Relaxed surfaces of Ag2CdGeSe4 (I-42m)

Miller indices refer to the conventional cell with roughly a = 6.0 Å, c = 12.3 Å. A slab's termination, or an adsorbate's site, needn't be the most stable one. Unless it was free, the lattice is the bulk crystal's, which may come from another functional.

A (001) slab (6 Ag, 3 Cd, 3 Ge and 12 Se atoms), relaxed in r2SCAN:
24
Lattice="5.8913 0 0 0 5.8913 0 0 0 32.6858" pbc="T T F"
Ag 0 2.946 8.476
Se 1.875 1.405 8.772
Se 4.017 4.487 8.772
Cd 0 0 10.178
Ge 2.946 2.946 10.272
Se 4.36 1.652 11.699
Se 1.531 4.239 11.699
Ag 2.946 0 13.167
Ag 0 2.946 13.431
Se 1.384 1.304 14.9
Se 4.508 4.587 14.9
Ge 0 0 16.343
Cd 2.946 2.946 16.343
Se 4.508 1.304 17.786
Se 1.384 4.587 17.786
Ag 0 2.946 19.255
Ag 2.946 0 19.519
Se 1.531 1.652 20.987
Se 4.36 4.239 20.987
Ge 2.946 2.946 22.413
Cd 0 0 22.508
Se 4.017 1.405 23.913
Se 1.875 4.487 23.913
Ag 0 2.946 24.21

A (001) slab (6 Ag, 3 Cd, 3 Ge and 12 Se atoms), relaxed in r2SCAN with the first 12 atoms held:
24
Lattice="5.8913 0 0 0 5.8913 0 0 0 31.0814" pbc="T T F"
Se 4.547 1.344 11.691
Se 1.344 4.547 11.691
Ag 2.946 0 13.295
Ag 0 2.946 13.295
Se 1.602 1.602 14.9
Se 4.289 4.289 14.9
Cd 0 0 16.343
Ge 2.946 2.946 16.343
Se 4.289 1.602 17.786
Se 1.602 4.289 17.786
Ag 2.946 0 19.391
Ag 0 2.946 19.391
Ag 2.946 0 7.379
Ag 0 2.946 7.379
Se 1.44 1.44 8.679
Se 4.451 4.451 8.679
Ge 0 0 10.191
Cd 2.946 2.946 10.336
Se 1.358 1.358 20.93
Se 4.533 4.533 20.93
Ge 0 0 22.409
Cd 2.946 2.946 22.519
Se 4.578 1.313 23.828
Se 1.313 4.578 23.828
